Relaxed structures from a DFT study of a regular Si-Si bond near the interface of SiO2 on Si(110) (model 2)

They can include metastable forms and reference structures, such as a clean host or a free molecule. Learned potentials proposed many of the starting structures, and made any amorphous part.

A periodic cell (H4O73Si153, charge +2), relaxed in r2SCAN:
230
Lattice="10.8886 0 0 0 11.5491 0 0.126 0.4346 30.8014" pbc="T T T"
Si 4.115 6.388 0.417
O 0.693 4.473 0.508
O 9.384 5.956 0.46
O 9.507 10.425 0.484
O 5.742 0.252 0.838
O 5.561 7.049 0.763
H 0.537 7.73 0.799
O 7.437 8.923 1.136
Si 2.688 2.084 1.632
Si 1.313 0.13 1.657
Si 8.149 2.277 1.704
Si 6.762 4.114 1.74
Si 8.341 5.882 1.746
Si 6.743 7.579 1.749
Si 8.415 10.122 1.665
Si 1.472 4.095 1.888
Si 2.604 9.726 1.892
Si 6.915 0.338 1.976
Si 1.299 7.822 2.079
Si 2.759 5.998 2.221
Si 4.087 2.11 3.608
Si 9.548 2.134 3.64
Si 0.023 0.182 3.654
Si 5.463 4.043 3.718
Si 4.144 9.806 3.69
Si 9.539 9.81 3.732
Si 5.493 0.203 3.826
Si 0.055 4.016 3.775
Si 9.528 5.899 3.777
Si 5.549 7.894 3.795
Si 10.809 7.842 3.902
Si 4.184 5.998 4.002
Si 1.393 0.196 5.591
Si 2.779 2.099 5.602
Si 8.214 2.103 5.618
Si 2.774 9.805 5.633
Si 6.827 0.208 5.738
Si 1.407 4.023 5.699
Si 6.81 4.006 5.661
Si 8.165 5.921 5.683
Si 1.39 7.894 5.725
Si 6.867 7.904 5.712
Si 8.202 9.833 5.677
Si 2.747 5.952 5.827
Si 0.061 0.183 7.555
Si 5.476 0.178 7.65
Si 4.1 2.104 7.576
Si 9.563 2.111 7.56
Si 0.046 4.018 7.624
Si 5.476 4.007 7.614
Si 9.559 5.951 7.589
Si 0.033 7.877 7.636
Si 5.485 7.879 7.624
Si 4.108 9.813 7.587
Si 9.572 9.829 7.592
Si 4.123 5.959 7.704
Si 1.393 0.189 9.5
Si 2.765 2.098 9.529
Si 8.217 2.094 9.506
Si 6.839 4.027 9.542
Si 8.213 5.938 9.526
Si 1.394 7.882 9.545
Si 6.849 7.884 9.534
Si 2.762 9.797 9.527
Si 8.217 9.8 9.533
Si 6.842 0.187 9.554
Si 1.393 4.033 9.563
Si 2.764 5.941 9.618
Si 10.931 0.173 11.431
Si 9.565 2.116 11.438
Si 5.49 0.172 11.48
Si 4.123 2.111 11.469
Si 0.057 4.014 11.507
Si 5.502 4.016 11.5
Si 4.125 5.949 11.529
Si 9.562 5.947 11.454
Si 5.489 7.866 11.462
Si 10.932 7.859 11.463
Si 4.123 9.807 11.454
Si 9.567 9.804 11.459
Si 1.414 11.729 13.341
Si 6.856 0.2 13.388
Si 2.801 2.076 13.428
Si 8.214 2.113 13.364
Si 8.211 5.948 13.386
Si 1.422 7.856 13.356
Si 6.821 7.879 13.388
Si 2.769 9.789 13.387
Si 8.192 9.793 13.384
Si 1.414 4.008 13.454
Si 6.831 4.04 13.457
Si 2.786 5.917 13.473
Si 10.942 11.716 15.245
Si 9.558 2.103 15.281
Si 9.59 5.929 15.286
Si 0.077 7.871 15.263
Si 5.436 7.878 15.305
Si 9.593 9.787 15.262
Si 4.119 9.861 15.317
Si 5.556 11.688 15.343
Si 4.144 2.082 15.389
Si 5.488 4.004 15.431
Si 10.948 3.997 15.397
Si 4.082 5.938 15.45
Si 1.489 8.078 17.118
Si 1.32 0.334 17.22
Si 8.202 1.978 17.198
Si 8.169 5.822 17.155
Si 6.853 7.779 17.153
Si 6.972 11.56 17.241
Si 2.756 2.177 17.316
Si 8.393 9.575 17.279
Si 2.84 9.972 17.301
Si 6.78 3.913 17.427
Si 1.316 4.074 17.424
Si 2.656 6.027 17.375
O 0.119 0.574 18.344
O 9.53 9.287 18.467
Si 9.847 1.633 18.843
Si 10.923 8.476 18.861
Si 9.434 5.794 19.103
Si 5.518 7.758 19.086
Si 5.618 11.804 19.142
O 10.637 6.92 19.225
Si 4.343 9.811 19.186
Si 4.019 1.976 19.304
Si 10.687 3.768 19.291
Si 3.967 5.989 19.326
Si 5.32 4.029 19.417
O 0.878 9.22 20.037
O 9.217 0.965 20.201
O 6.648 7.583 20.263
O 6.603 0.625 20.411
H 3.535 9.762 20.43
Si 7.997 6.763 20.666
O 7.814 3.005 20.944
O 1.544 11.651 20.875
Si 7.892 1.387 21.037
Si 2.662 1.26 21.193
O 8.991 7.925 21.208
Si 1.001 10.189 21.346
Si 6.736 4.146 21.362
O 1.422 5.194 21.439
Si 0.718 3.737 21.455
Si 2.86 5.922 21.461
O 1.835 2.576 21.632
O 7.495 5.565 21.647
O 10.389 10.139 21.961
O 2.577 7.313 22.203
Si 9.133 9.154 22.249
O 3.843 4.997 22.346
O 7.762 10.015 22.273
O 3.639 0.764 22.384
O 2.079 9.751 22.481
O 7.932 1.033 22.597
O 10.596 3.629 22.744
O 6.043 3.801 22.8
Si 2.825 8.536 23.226
Si 7.379 11.226 23.29
O 4.454 8.598 23.431
Si 4.944 4.768 23.508
O 5.79 11.264 23.531
O 9.323 8.421 23.654
Si 4.435 0.574 23.793
O 5.568 6.198 23.916
H 4.807 1.866 24.343
Si 10.961 3.42 24.319
O 1.688 3.549 24.409
Si 5.362 7.708 24.463
O 8.22 11.082 24.647
O 2.21 8.362 24.73
O 6.824 8.351 24.678
O 4.26 4.043 24.785
O 10.56 1.944 24.861
Si 8.413 8.044 24.923
O 3.489 11.344 24.886
O 2.531 5.903 25.171
O 8.634 6.484 25.194
Si 2.756 4.325 25.331
O 10.267 4.488 25.324
Si 2.843 7.337 25.831
O 4.464 7.609 25.847
O 9.036 8.993 26.082
Si 8.681 10.567 26.104
Si 9.664 5.724 26.168
Si 10.243 1.561 26.411
Si 3.338 11.452 26.501
O 10.86 6.704 26.618
O 9.92 11.518 26.567
O 8.913 2.37 26.822
O 3.147 1.443 26.942
O 2.495 3.926 26.873
O 2.015 10.647 27.01
O 6.433 1.469 27.064
O 7.395 10.589 27.059
O 6.781 3.951 27.192
H 5.669 6.887 27.209
O 4.741 10.948 27.167
O 0.607 2.047 27.337
O 6.608 6.688 27.286
O 2.306 7.359 27.357
O 8.852 5.403 27.537
Si 2.141 2.519 27.594
Si 7.506 2.558 27.578
Si 6.205 11.506 27.577
Si 7.261 5.347 27.862
Si 0.754 7.293 27.895
O 0.422 8.841 28.226
Si 1.314 10.176 28.404
O 7.884 2.491 29.179
O 2.474 2.743 29.174
O 0.39 6.386 29.199
O 0.374 11.224 29.199
O 6.445 11.577 29.167
O 2.557 10.012 29.394
O 6.941 5.162 29.456
O 9.743 4.225 29.819
O 3.989 0.807 29.925
O 5.115 3.126 29.943
O 10.23 1.706 30.217
Si 3.678 2.38 30.212
Si 9.068 2.818 30.249
O 4.486 5.499 30.34
O 3.433 7.872 30.305
Si 5.339 11.542 30.304
Si 5.795 4.535 30.418
Si 10.554 5.512 30.359
O 4.973 9.987 30.475
Si 3.45 9.467 30.582
Si 10.799 11.807 30.631

A periodic cell (H4O73Si153, charge +1, net moment 1 μB), relaxed in r2SCAN:
230
Lattice="10.8886 0 0 0 11.5491 0 0.126 0.4346 30.8014" pbc="T T T"
Si 4.125 6.384 0.422
O 0.702 4.465 0.508
O 9.389 5.946 0.463
O 9.513 10.419 0.485
O 5.754 0.251 0.837
O 5.573 7.047 0.76
H 0.549 7.72 0.805
O 7.444 8.919 1.136
Si 2.694 2.079 1.64
Si 1.32 0.122 1.669
Si 8.153 2.273 1.712
Si 8.422 10.116 1.673
Si 6.769 4.11 1.751
Si 8.347 5.88 1.754
Si 6.751 7.574 1.754
Si 1.479 4.09 1.894
Si 2.612 9.717 1.896
Si 6.924 0.33 1.983
Si 1.305 7.811 2.088
Si 2.77 5.991 2.223
Si 4.095 2.102 3.617
Si 9.555 2.127 3.648
Si 0.025 0.178 3.66
Si 5.466 4.039 3.728
Si 4.152 9.797 3.698
Si 9.542 9.801 3.74
Si 5.499 0.198 3.83
Si 0.06 4.012 3.779
Si 9.534 5.892 3.785
Si 5.556 7.888 3.797
Si 10.814 7.838 3.907
Si 4.191 5.989 4.008
Si 1.397 0.188 5.598
Si 2.78 2.095 5.607
Si 8.217 2.101 5.624
Si 2.777 9.803 5.636
Si 6.831 0.202 5.745
Si 1.414 4.017 5.705
Si 6.816 3.998 5.668
Si 8.166 5.919 5.687
Si 1.396 7.886 5.732
Si 6.872 7.898 5.717
Si 8.201 9.832 5.681
Si 2.751 5.951 5.828
Si 0.061 0.182 7.558
Si 4.103 2.099 7.582
Si 9.569 2.104 7.565
Si 0.047 4.018 7.624
Si 5.475 4.007 7.617
Si 9.563 5.946 7.593
Si 0.033 7.878 7.636
Si 5.485 7.88 7.625
Si 4.111 9.809 7.592
Si 9.574 9.823 7.596
Si 5.476 0.179 7.653
Si 4.128 5.953 7.707
Si 1.395 0.184 9.503
Si 2.761 2.1 9.53
Si 8.216 2.096 9.506
Si 6.843 4.022 9.542
Si 8.211 5.94 9.524
Si 1.395 7.879 9.547
Si 6.851 7.881 9.536
Si 2.76 9.8 9.528
Si 8.215 9.803 9.531
Si 6.845 0.183 9.558
Si 1.395 4.03 9.564
Si 2.763 5.944 9.614
Si 10.926 0.177 11.431
Si 9.565 2.114 11.438
Si 5.487 0.176 11.478
Si 4.124 2.108 11.468
Si 0.053 4.019 11.504
Si 5.497 4.02 11.494
Si 4.127 5.946 11.525
Si 9.561 5.946 11.454
Si 5.486 7.87 11.458
Si 10.929 7.864 11.46
Si 4.123 9.805 11.456
Si 9.566 9.802 11.46
Si 1.412 11.728 13.34
Si 6.853 0.2 13.388
Si 2.796 2.081 13.423
Si 8.207 2.12 13.36
Si 1.415 4.007 13.45
Si 6.829 4.041 13.45
Si 8.204 5.955 13.379
Si 1.422 7.854 13.355
Si 6.817 7.881 13.387
Si 2.763 9.794 13.383
Si 8.186 9.8 13.379
Si 2.783 5.922 13.463
Si 10.935 11.723 15.241
Si 9.555 2.104 15.275
Si 9.587 5.93 15.278
Si 0.069 7.878 15.252
Si 5.428 7.887 15.3
Si 9.588 9.786 15.26
Si 4.114 9.865 15.316
Si 5.55 11.696 15.34
Si 4.142 2.085 15.384
Si 5.481 4.013 15.423
Si 10.942 4.004 15.386
Si 4.079 5.942 15.443
Si 8.162 5.834 17.143
Si 1.48 8.083 17.112
Si 1.314 0.339 17.214
Si 8.196 1.985 17.192
Si 6.846 7.785 17.151
Si 6.968 11.563 17.241
Si 2.748 2.184 17.308
Si 8.386 9.586 17.273
Si 2.829 9.981 17.297
Si 6.777 3.918 17.418
Si 1.313 4.078 17.414
Si 2.649 6.036 17.364
O 0.117 0.584 18.345
O 9.522 9.294 18.469
Si 9.84 1.641 18.833
Si 10.915 8.482 18.852
Si 9.423 5.801 19.092
Si 5.511 7.769 19.081
Si 5.611 11.808 19.136
O 10.625 6.928 19.227
Si 4.333 9.817 19.182
Si 4.014 1.978 19.296
Si 10.68 3.777 19.282
Si 3.962 5.995 19.315
Si 5.312 4.035 19.405
O 0.869 9.222 20.036
O 9.212 0.972 20.196
O 6.637 7.589 20.266
O 6.596 0.626 20.413
H 3.528 9.776 20.427
Si 7.987 6.765 20.656
O 7.806 3.008 20.942
O 1.538 11.653 20.879
Si 7.886 1.39 21.029
Si 2.658 1.265 21.185
O 8.98 7.923 21.21
Si 6.725 4.15 21.349
Si 0.994 10.191 21.342
Si 0.712 3.742 21.444
O 1.419 5.197 21.442
Si 2.858 5.926 21.449
O 1.827 2.578 21.63
O 7.484 5.567 21.641
O 10.382 10.14 21.96
O 2.576 7.313 22.202
Si 9.126 9.154 22.245
O 3.837 5.002 22.344
O 7.755 10.015 22.276
O 3.63 0.77 22.385
O 2.067 9.751 22.484
O 7.931 1.035 22.591
O 10.595 3.634 22.742
O 6.037 3.804 22.793
Si 2.82 8.536 23.224
Si 7.376 11.232 23.285
O 4.449 8.602 23.434
Si 4.94 4.77 23.501
O 5.787 11.271 23.53
O 9.319 8.424 23.652
Si 4.428 0.577 23.789
O 5.565 6.2 23.913
H 4.798 1.867 24.345
Si 10.961 3.424 24.316
O 1.689 3.547 24.41
Si 5.357 7.709 24.462
O 8.216 11.088 24.645
O 2.207 8.36 24.729
O 6.821 8.351 24.681
O 4.26 4.047 24.782
O 10.56 1.948 24.861
Si 8.411 8.047 24.921
O 3.487 11.343 24.884
O 2.526 5.901 25.173
O 8.635 6.487 25.196
Si 2.757 4.323 25.33
O 10.27 4.493 25.323
Si 2.84 7.335 25.83
O 4.461 7.608 25.846
O 9.036 8.997 26.078
Si 8.681 10.572 26.099
Si 9.666 5.727 26.169
Si 10.247 1.564 26.411
Si 3.34 11.45 26.5
O 10.86 6.708 26.621
O 9.922 11.52 26.562
O 8.916 2.37 26.825
O 3.15 1.441 26.939
O 2.501 3.923 26.873
O 2.019 10.643 27.013
O 6.438 1.469 27.068
O 7.397 10.59 27.056
O 6.786 3.948 27.198
H 5.67 6.882 27.233
O 4.746 10.946 27.161
O 0.613 2.047 27.336
O 6.61 6.681 27.289
O 2.306 7.354 27.358
O 8.855 5.403 27.538
Si 2.148 2.517 27.598
Si 7.512 2.556 27.587
Si 6.208 11.506 27.578
Si 7.265 5.342 27.871
Si 0.756 7.289 27.901
O 0.428 8.838 28.233
Si 1.325 10.172 28.413
O 7.891 2.485 29.184
O 2.483 2.739 29.175
O 0.391 6.377 29.2
O 0.388 11.22 29.208
O 6.449 11.571 29.167
O 2.574 10.002 29.39
O 6.95 5.157 29.462
O 9.751 4.215 29.82
O 3.998 0.805 29.922
O 5.122 3.126 29.947
O 10.235 1.697 30.215
Si 3.685 2.378 30.221
Si 9.074 2.81 30.262
O 4.498 5.5 30.336
O 3.444 7.867 30.307
Si 5.347 11.539 30.309
Si 5.803 4.533 30.43
Si 10.559 5.503 30.366
O 4.981 9.984 30.473
Si 3.459 9.462 30.591
Si 10.808 11.802 30.643

A periodic cell (H4O73Si153), relaxed in r2SCAN:
230
Lattice="10.8886 0 0 0 11.5491 0 0.126 0.4346 30.8014" pbc="T T T"
O 4.975 9.647 0.013
Si 4.108 6.429 0.379
O 9.4 5.929 0.506
O 9.503 10.454 0.493
O 0.672 4.394 0.57
O 3.484 2.581 0.676
O 5.566 7.022 0.789
H 0.5 7.757 0.775
O 7.541 8.815 1.128
Si 8.385 10.113 1.65
Si 1.286 0.159 1.723
Si 6.77 0.253 1.724
Si 8.054 2.209 1.666
Si 6.706 4.076 1.684
Si 8.314 5.826 1.772
Si 6.753 7.539 1.777
Si 2.548 2.17 1.969
Si 1.345 4.158 2.046
Si 2.535 9.74 1.953
Si 1.245 7.823 2.067
Si 2.728 6.016 2.179
Si 9.448 2.126 3.64
Si 5.426 0.182 3.686
Si 10.851 0.213 3.693
Si 5.413 4.048 3.704
Si 4.084 9.787 3.725
Si 9.486 9.831 3.738
Si 4.046 2.102 3.785
Si 9.434 5.925 3.832
Si 5.519 7.901 3.796
Si 10.802 4.048 3.863
Si 10.749 7.858 3.886
Si 4.143 6.002 3.978
Si 1.34 0.193 5.632
Si 6.759 0.195 5.648
Si 8.137 2.106 5.619
Si 2.717 2.1 5.723
Si 1.353 4.019 5.733
Si 6.755 4.009 5.659
Si 8.081 5.946 5.726
Si 1.334 7.887 5.72
Si 6.804 7.918 5.739
Si 2.714 9.81 5.659
Si 8.145 9.847 5.679
Si 2.696 5.961 5.803
Si 5.424 0.184 7.6
Si 10.888 0.189 7.578
Si 9.51 2.103 7.559
Si 5.417 4.021 7.615
Si 10.874 4.026 7.643
Si 9.51 5.951 7.608
Si 5.418 7.895 7.637
Si 10.867 7.887 7.629
Si 4.052 9.816 7.609
Si 9.519 9.823 7.599
Si 4.06 2.1 7.652
Si 4.07 5.956 7.694
Si 1.345 0.185 9.52
Si 6.8 0.179 9.522
Si 8.163 2.103 9.501
Si 6.799 4.024 9.536
Si 8.16 5.949 9.534
Si 1.349 7.879 9.542
Si 6.802 7.88 9.541
Si 2.705 9.811 9.541
Si 8.163 9.807 9.531
Si 2.708 2.106 9.577
Si 1.347 4.029 9.577
Si 2.71 5.953 9.604
Si 10.876 0.182 11.44
Si 9.521 2.112 11.433
Si 5.447 0.18 11.456
Si 4.09 2.103 11.491
Si 5.453 4.026 11.487
Si 10.894 4.023 11.512
Si 4.087 5.942 11.514
Si 9.521 5.946 11.46
Si 5.44 7.874 11.46
Si 10.885 7.871 11.454
Si 4.085 9.803 11.459
Si 9.523 9.798 11.461
Si 1.391 7.847 13.345
Si 1.38 11.723 13.34
Si 6.82 0.195 13.373
Si 2.761 2.08 13.438
Si 8.168 2.124 13.355
Si 6.795 4.038 13.439
Si 8.166 5.959 13.381
Si 6.781 7.878 13.388
Si 2.726 9.796 13.383
Si 8.148 9.802 13.379
Si 1.385 4 13.451
Si 2.747 5.923 13.453
Si 10.929 7.876 15.239
Si 10.907 11.72 15.24
Si 9.531 2.097 15.264
Si 9.562 5.921 15.273
Si 5.398 7.887 15.3
Si 9.562 9.778 15.259
Si 4.086 9.861 15.314
Si 5.521 11.694 15.33
Si 4.118 2.078 15.391
Si 5.45 4.012 15.413
Si 10.915 4.003 15.385
Si 4.052 5.936 15.434
Si 8.14 5.83 17.135
Si 6.829 7.781 17.147
Si 1.461 8.073 17.097
Si 1.298 0.329 17.206
Si 8.175 1.979 17.182
Si 6.949 11.553 17.233
Si 2.728 2.177 17.316
Si 8.372 9.582 17.273
Si 2.807 9.976 17.295
Si 6.759 3.91 17.4
Si 1.295 4.07 17.414
Si 2.631 6.032 17.36
O 0.104 0.576 18.342
O 9.508 9.284 18.475
Si 9.823 1.633 18.815
Si 10.906 8.467 18.838
Si 9.405 5.792 19.081
Si 5.512 7.768 19.081
Si 5.598 11.799 19.129
O 10.608 6.917 19.225
Si 4.32 9.807 19.178
Si 4.003 1.965 19.303
Si 10.66 3.768 19.28
Si 3.963 5.992 19.307
Si 5.301 4.024 19.387
O 0.881 9.185 20.028
O 9.205 0.952 20.177
O 6.641 7.598 20.27
O 6.585 0.612 20.412
H 3.528 9.766 20.433
Si 7.98 6.751 20.653
O 7.808 2.994 20.916
O 1.565 11.615 20.871
Si 7.883 1.376 21.008
Si 2.659 1.245 21.198
O 8.986 7.879 21.249
Si 6.719 4.128 21.319
Si 1.017 10.155 21.329
Si 0.703 3.726 21.438
O 1.438 5.166 21.417
Si 2.872 5.901 21.441
O 1.792 2.538 21.636
O 7.465 5.548 21.627
O 10.4 10.127 21.935
O 2.572 7.271 22.224
Si 9.152 9.141 22.238
O 3.843 4.972 22.345
O 7.783 10.002 22.255
O 3.599 0.749 22.429
O 2.073 9.71 22.49
O 7.952 1.027 22.573
O 10.611 3.662 22.764
O 6.045 3.761 22.768
Si 2.835 8.5 23.23
Si 7.4 11.22 23.257
O 4.469 8.558 23.414
Si 4.962 4.733 23.483
O 5.808 11.244 23.466
O 9.372 8.472 23.672
Si 4.443 0.505 23.797
O 5.595 6.16 23.896
Si 0.114 3.437 24.326
H 4.787 1.78 24.404
O 1.735 3.506 24.402
Si 5.393 7.671 24.434
O 6.86 8.311 24.637
O 8.216 11.081 24.632
O 2.244 8.322 24.748
O 4.301 4.008 24.774
O 10.549 1.977 24.871
Si 8.451 8.051 24.917
O 3.593 11.171 24.898
O 2.567 5.864 25.177
O 8.751 6.502 25.178
Si 2.8 4.286 25.322
O 10.394 4.531 25.364
Si 2.892 7.295 25.839
O 4.511 7.579 25.828
O 9.018 9.004 26.1
Si 8.684 10.584 26.093
Si 9.776 5.776 26.182
Si 10.256 1.554 26.414
Si 3.408 11.375 26.5
O 9.95 11.506 26.533
O 10.935 6.783 26.678
O 3.16 1.398 26.752
O 8.915 2.324 26.858
O 2.54 3.88 26.865
O 2.089 10.594 27.058
O 7.412 10.651 27.056
O 6.397 1.496 27.239
O 6.875 3.987 27.185
O 6.707 6.709 27.168
H 5.766 6.918 27.155
O 0.644 2.011 27.324
O 4.78 10.957 27.279
O 2.406 7.288 27.384
Si 2.2 2.437 27.517
O 8.948 5.439 27.531
Si 7.524 2.578 27.636
Si 6.244 11.508 27.711
Si 7.354 5.398 27.823
Si 0.872 7.267 27.981
O 0.648 8.805 28.419
Si 1.476 10.191 28.519
O 2.642 2.517 29.073
O 7.904 2.515 29.222
O 0.459 6.329 29.249
O 0.46 11.198 29.27
O 6.6 11.453 29.285
O 7.027 5.315 29.414
O 2.787 10.237 29.447
O 5.259 3.3 29.558
O 9.754 4.221 29.83
Si 3.955 2.453 30.017
O 4.384 0.913 30.191
O 10.257 1.702 30.183
O 4.519 5.613 30.205
Si 9.097 2.813 30.288
Si 5.833 4.651 30.297
O 3.503 8.025 30.328
Si 10.571 5.485 30.412
Si 5.692 11.578 30.606
Si 3.556 9.608 30.704
Si 10.821 11.821 30.672
